Relaxed structures from a DFT study of a stack of MoSe2, MoSe2 and WSe2 (bottom to top) in AbA BaB AbA stacking; sites lettered from the bottom, anions in capitals, strained to a common lattice

They can include metastable forms, forms that only their symmetry keeps from distorting, and reference structures, such as a clean host or a free molecule. Many lattices were held, and may come from another functional.

A free-standing sheet (2 Mo, 6 Se and 1 W atoms), relaxed in r2SCAN+rVV10:
9
Lattice="2.8601 -1.6513 0 2.8601 1.6513 0 0 0 31" pbc="T T F"
Se 0 0 7.256
Mo 1.907 0 8.916
Se 0 0 10.578
Se 1.907 0 13.83
Mo 0 0 15.492
Se 1.907 0 17.153
Se 0 0 20.411
W 1.907 0 22.08
Se 0 0 23.747

A free-standing sheet (2 Mo, 6 Se and 1 W atoms), relaxed in rev-vdW-DF2:
9
Lattice="2.8541 -1.6478 0 2.8541 1.6478 0 0 0 31" pbc="T T F"
Se 0 0 7.287
Mo 1.903 0 8.965
Se 0 0 10.645
Se 1.903 0 13.808
Mo 0 0 15.488
Se 1.903 0 17.168
Se 0 0 20.338
W 1.903 0 22.028
Se 0 0 23.715

A free-standing sheet (2 Mo, 6 Se and 1 W atoms), relaxed in optB86b-vdW:
9
Lattice="2.8518 -1.6465 0 2.8518 1.6465 0 0 0 31" pbc="T T F"
Se 0 0 7.276
Mo 1.901 0 8.953
Se 0 0 10.634
Se 1.901 0 13.807
Mo 0 0 15.488
Se 1.901 0 17.168
Se 0 0 20.348
W 1.901 0 22.039
Se 0 0 23.727

A free-standing sheet (2 Mo, 6 Se and 1 W atoms), relaxed in LDA:
9
Lattice="2.812 -1.6235 0 2.812 1.6235 0 0 0 31" pbc="T T F"
Se 0 0 7.446
Mo 1.875 0 9.106
Se 0 0 10.771
Se 1.875 0 13.821
Mo 0 0 15.485
Se 1.875 0 17.149
Se 0 0 20.209
W 1.875 0 21.885
Se 0 0 23.557
